Relaxed structures from a DFT study of the aqueous equilibrium [Ru(H2O)6]³⁺ + C2H2N3⁻ ⇌ [Ru(C2H3N3)(OH)(H2O)4]²⁺ + H2O; ligand, in any protonation state: 1,2,3-triazole

They can include metastable forms and fragments. Learned potentials proposed many of the starting structures.

A dissolved species (2 C, 12 H, 3 N, 5 O and 1 Ru atoms, charge +2, doublet), relaxed in B3LYP-D4 in a continuum of water:
23
pbc="F F F"
Ru 0.18 -0.074 -0.9
C -0.062 0.337 3.261
C 0.479 -0.276 2.15
N -0.099 0.311 1.065
N -0.953 1.236 1.436
N -0.926 1.244 2.756
H 0.095 0.201 4.328
H 1.217 -1.067 2.06
O -1.825 0.316 -1.192
O 0.506 -0.471 -2.981
O 2.142 -0.664 -0.608
O -0.336 -2.117 -0.606
O 0.684 1.732 -1.271
H -2.216 0.919 -0.532
H 2.67 -0.708 -1.425
H -0.553 -2.633 -1.401
H -0.168 -1.032 -3.402
H 0.56 2.318 -0.504
H -1.523 1.898 3.268
H 2.669 -0.155 0.034
H -1.023 -2.319 0.052
H -2.062 0.665 -2.07
H 0.544 0.339 -3.519

A dissolved species (2 C, 12 H, 3 N, 5 O and 1 Ru atoms, charge +2, doublet), relaxed in B3LYP-D4 in a continuum of water:
23
pbc="F F F"
Ru -0.451 -0.816 -0.065
C 2.433 2.22 -0.308
C 1.805 1.12 -0.857
N 0.839 0.744 0.027
N 0.838 1.532 1.075
N 1.797 2.416 0.867
H 3.248 2.851 -0.651
H 1.974 0.596 -1.793
O -2.116 0.502 -0.143
O -1.802 -2.474 -0.18
O -0.465 -0.829 -2.136
O 0.968 -2.099 -0.027
O -0.539 -0.764 1.996
H 1.972 3.142 1.566
H -2.984 0.125 0.079
H -2.057 1.353 0.324
H -1.388 -3.32 0.066
H -2.589 -2.395 0.387
H -0.433 0.033 -2.587
H -1.21 -1.32 -2.526
H 1.839 -1.69 0.112
H -0.294 0.105 2.372
H -1.383 -1.03 2.4

A dissolved species (2 C, 12 H, 3 N, 5 O and 1 Ru atoms, charge +2, doublet), relaxed in B3LYP-D4 in a continuum of water:
23
pbc="F F F"
Ru 0.457 0.651 0.156
C -1.614 -2.458 -1.307
C -1.672 -2.748 0.076
N -1.009 -1.79 0.722
N -0.568 -0.959 -0.226
N -0.917 -1.332 -1.46
H -2.033 -2.999 -2.154
H -2.147 -3.576 0.597
O 1.583 2.387 0.579
O 2.214 -0.386 -0.003
O 0.316 0.191 2.199
O -1.247 1.769 0.328
O 0.537 1.001 -1.911
H 1.564 3.106 -0.076
H 1.452 2.799 1.451
H 2.775 -0.18 -0.772
H 2.789 -0.404 0.783
H 1.172 0.058 2.643
H -0.155 -0.672 2.246
H -1.83 1.812 -0.452
H -1.812 1.591 1.102
H 0.153 1.847 -2.199
H -0.009 0.292 -2.322

A dissolved species (2 C, 12 H, 3 N, 5 O and 1 Ru atoms, charge +2, doublet), relaxed in B3LYP-D4 in a continuum of water:
23
pbc="F F F"
Ru 0.126 0.74 -0.072
C -1.173 -2.993 0.613
C -0.093 -3.262 -0.258
N 0.462 -2.098 -0.594
N -0.25 -1.167 0.044
N -1.243 -1.672 0.78
H -1.868 -3.675 1.099
H 0.281 -4.213 -0.634
O -1.11 0.91 -1.694
O -1.478 1.071 1.241
O 0.521 2.808 -0.21
O 1.708 0.289 -1.375
O 1.369 0.612 1.547
H -1.91 1.453 -1.58
H -0.693 1.174 -2.534
H -1.868 0.183 1.409
H -2.196 1.619 0.877
H 0.24 3.368 0.535
H 1.427 3.078 -0.44
H 1.741 -0.693 -1.424
H 2.583 0.575 -1.06
H 1.108 1.112 2.341
H 2.316 0.781 1.39

A dissolved species (2 C, 12 H, 3 N, 5 O and 1 Ru atoms, charge +2, doublet), relaxed in B3LYP-D4 in a continuum of water:
23
pbc="F F F"
Ru 0.685 0.614 -0.06
C -2.403 -2.201 -0.412
C -1.139 -1.767 -0.753
N -0.942 -0.592 -0.093
N -1.995 -0.28 0.624
N -2.868 -1.252 0.429
H -2.983 -3.076 -0.693
H -0.386 -2.203 -1.402
O 1.418 -0.126 -1.851
O 0.087 1.229 1.815
O 2.406 1.891 -0.039
O 1.835 -0.908 0.882
O -0.239 2.04 -0.933
H 0.298 2.151 2.045
H 0.774 -0.275 -2.566
H 2.672 -0.633 1.292
H 2.187 2.824 -0.209
H -1.191 1.866 -1.031
H -3.777 -1.215 0.897
H 2.905 1.888 0.796
H 1.392 -1.492 1.521
H -0.869 1.103 1.974
H 2.132 0.416 -2.234

A dissolved species (2 C, 12 H, 3 N, 5 O and 1 Ru atoms, charge +2, doublet), relaxed in B3LYP-D4 in a continuum of water:
23
pbc="F F F"
Ru -0.609 0.304 0.543
C 2.968 -1.363 -0.853
C 1.984 -1.269 0.111
N 1.077 -0.366 -0.352
N 1.435 0.098 -1.525
N 2.573 -0.505 -1.819
H 3.88 -1.95 -0.921
H 1.873 -1.769 1.068
O -2.373 1.013 1.535
O -1.103 -1.587 1.223
O -0.208 2.188 -0.2
O 0.416 0.655 2.123
O -1.731 -0.117 -1.212
H -2.403 1.977 1.655
H -2.568 0.366 -1.318
H -0.88 -2.339 0.647
H -0.975 2.779 -0.296
H -0.163 0.962 2.841
H 3.042 -0.293 -2.702
H -3.203 0.781 1.085
H -2.034 -1.702 1.484
H -1.272 -0.069 -2.068
H 0.275 2.205 -1.047

A dissolved species (2 C, 12 H, 3 N, 5 O and 1 Ru atoms, charge +2, doublet), relaxed in B3LYP-D4 in a continuum of water:
23
pbc="F F F"
Ru -0.021 0.368 0.795
C -0.426 -1.771 -2.813
C -0.085 -1.751 -1.476
N -0.284 -0.476 -1.041
N -0.721 0.278 -2.02
N -0.803 -0.502 -3.081
H -0.428 -2.558 -3.562
H 0.278 -2.544 -0.829
O 1.952 0.957 0.274
O 0.785 -1.351 1.634
O -1.811 -0.14 1.247
O -0.687 2.148 -0.025
O 0.277 1.319 2.688
H -0.78 2.082 -0.998
H -1.129 -0.114 -3.969
H 2.589 1.033 1.006
H 2.405 0.48 -0.442
H 0.924 -1.302 2.597
H 0.308 -2.185 1.474
H -1.999 0.08 2.175
H -0.144 2.933 0.167
H -0.067 0.819 3.449
H -0.135 2.198 2.75

A dissolved species (2 C, 12 H, 3 N, 5 O and 1 Ru atoms, charge +2, doublet), relaxed in B3LYP-D4 in a continuum of water:
23
pbc="F F F"
Ru -0.411 -0.035 -0.836
C 2.076 -0.799 2.45
C 1.339 -1.254 1.376
N 0.76 -0.157 0.812
N 1.095 0.931 1.464
N 1.885 0.538 2.446
H 2.696 -1.304 3.186
H 1.191 -2.256 0.986
O -1.198 -1.928 -0.541
O 0.963 -0.742 -1.965
O -2.034 0.731 0.301
O 0.285 1.891 -1.09
O -1.643 0.064 -2.585
H 2.267 1.232 3.093
H -2.016 -2.105 -1.04
H -1.367 -2.198 0.378
H 1.812 -0.846 -1.504
H -2.75 1.156 -0.202
H -1.839 1.319 1.051
H -0.332 2.522 -1.501
H 0.615 2.298 -0.266
H -2.26 0.816 -2.602
H -1.134 0.127 -3.412

A dissolved species (2 C, 12 H, 3 N, 5 O and 1 Ru atoms, charge +2, doublet), relaxed in B3LYP-D4 in a continuum of water:
23
pbc="F F F"
Ru -0.396 -0.003 -0.842
C 2.087 -0.67 2.47
C 1.356 -1.156 1.406
N 0.773 -0.078 0.811
N 1.101 1.029 1.434
N 1.889 0.666 2.429
H 2.707 -1.151 3.221
H 1.213 -2.17 1.043
O -1.193 -1.882 -0.493
O 0.974 -0.749 -1.951
O -2.017 0.801 0.271
O 0.302 1.911 -1.163
O -1.592 0.155 -2.613
H 2.267 1.379 3.057
H -2.02 -2.069 -0.97
H -1.343 -2.139 0.434
H 1.815 -0.874 -1.481
H -2.706 1.257 -0.242
H -1.824 1.368 1.038
H -0.314 2.521 -1.605
H 0.624 2.355 -0.354
H -1.207 -0.315 -3.373
H -2.498 -0.186 -2.527

A dissolved species (2 C, 12 H, 3 N, 5 O and 1 Ru atoms, charge +2, doublet), relaxed in B3LYP-D4 in a continuum of water:
23
pbc="F F F"
Ru 0.456 0.497 -0.544
C -2.553 -1.929 1.069
C -1.787 -1.525 -0.005
N -0.931 -0.577 0.467
N -1.122 -0.371 1.747
N -2.099 -1.187 2.103
H -3.354 -2.657 1.173
H -1.792 -1.842 -1.043
O 1.945 1.6 -1.619
O 0.869 -1.064 -1.838
O 0.151 2.044 0.788
O -0.955 1.129 -1.677
O 1.994 -0.246 0.719
H -2.417 -1.198 3.075
H 2.652 1.962 -1.058
H 1.615 2.355 -2.138
H 0.893 -1.959 -1.454
H 1.694 -0.956 -2.343
H -0.159 1.759 1.668
H 0.903 2.648 0.926
H -0.617 1.702 -2.387
H 1.78 -0.431 1.65
H 2.833 0.245 0.72

A dissolved species with 12 outer waters (2 C, 36 H, 3 N, 17 O and 1 Ru atoms, charge +2, doublet), relaxed in B3LYP-D4 in a continuum of water:
59
pbc="F F F"
Ru 0.578 -0.142 -0.198
C -0.063 0.06 3.937
C 0.312 -0.634 2.802
N 0.108 0.204 1.75
N -0.358 1.357 2.171
N -0.462 1.266 3.485
H -0.072 -0.207 4.99
H 0.702 -1.639 2.677
O -1.387 -0.07 -0.773
O 1.149 -0.505 -2.239
O 2.504 -0.43 0.419
O 0.364 -2.229 0.083
O 0.808 1.784 -0.514
H -1.966 0.567 -0.275
H 3.139 -0.65 -0.309
H 1.114 -2.745 -0.328
H 0.543 -1.19 -2.659
H 0.386 2.308 0.187
H -0.838 2.081 4.032
H 2.909 0.27 1.022
H -0.469 -2.612 -0.313
H -1.559 0.087 -1.745
H 1.011 0.32 -2.764
O -0.624 -2.129 -3.351
H -1.198 -1.363 -3.556
H -1.076 -2.581 -2.601
O 3.704 -1.3 -1.802
H 4.476 -1.017 -2.315
H 2.904 -0.958 -2.262
O 3.475 1.508 1.875
H 3.537 2.143 1.117
H 4.386 1.375 2.18
O -3.454 -0.733 2.099
H -3.274 0.144 1.698
H -2.603 -1.01 2.473
O 0.446 1.968 -3.145
H 0.556 2.149 -2.174
H 0.981 2.62 -3.621
O -1.778 -3.282 -1.099
H -2.639 -2.92 -0.749
H -1.847 -4.246 -1.04
O 2.426 -3.6 -0.94
H 2.171 -4.167 -1.684
H 3.012 -2.913 -1.329
O -2.778 1.631 0.748
H -3.29 2.383 0.413
H -2.008 1.998 1.225
O -4.058 -2.283 -0.094
H -4.495 -1.683 -0.717
H -3.845 -1.725 0.696
O 3.286 2.876 -0.461
H 2.374 2.495 -0.558
H 3.162 3.836 -0.466
O -1.792 0.427 -3.367
H -1.086 1.107 -3.476
H -2.627 0.857 -3.605
O -1.457 3.377 4.936
H -2.399 3.543 4.77
H -1.021 4.224 4.746
